Relaxed surfaces of TaOBr2 (C2/m)

Miller indices refer to the conventional cell with roughly a = 13.6 Å, b = 3.8 Å, c = 7.0 Å, beta = 105.0°. A slab's termination, or an adsorbate's site, needn't be the most stable one. Unless it was free, the lattice is the bulk crystal's, which may come from another functional.

A (100) slab (8 Br, 4 O and 4 Ta atoms), relaxed in r2SCAN+rVV10:
16
Lattice="3.8218 0 0 0 6.9109 0 0 0 25.7016" pbc="T T F"
Br 0 3.245 7.32
Br 0 6.707 7.649
Ta 0 1.775 9.44
Ta 0 4.723 9.438
O 1.911 4.809 9.432
O 1.911 1.687 9.454
Br 0 6.698 11.234
Br 0 3.256 11.553
Br 1.911 1.403 14.149
Br 1.911 4.873 14.468
O 0 2.973 16.248
Ta 1.911 2.884 16.262
O 0 6.761 16.269
Ta 1.911 6.848 16.264
Br 1.911 4.864 18.052
Br 1.911 1.414 18.381

A (100) slab (12 Br, 6 O and 6 Ta atoms), relaxed in r2SCAN+rVV10 with the first 8 atoms held:
24
Lattice="3.8218 0 0 0 6.9109 0 0 0 32.3198" pbc="T T F"
Br 1.911 1.4 14.068
Br 1.911 4.879 14.385
O 0 2.971 16.144
Ta 1.911 2.888 16.154
O 0 6.767 16.176
Ta 1.911 6.851 16.165
Br 1.911 4.859 17.934
Br 1.911 1.428 18.252
Br 0 3.246 7.249
Br 0 6.707 7.577
O 1.911 1.686 9.382
Ta 0 1.775 9.368
Ta 0 4.723 9.366
O 1.911 4.809 9.362
Br 0 6.697 11.162
Br 0 3.255 11.481
Br 0 6.483 20.839
Br 0 3.041 21.158
O 1.911 1.142 22.938
Ta 0 1.053 22.952
O 1.911 4.929 22.957
Ta 0 5.016 22.953
Br 0 3.032 24.742
Br 0 6.493 25.071
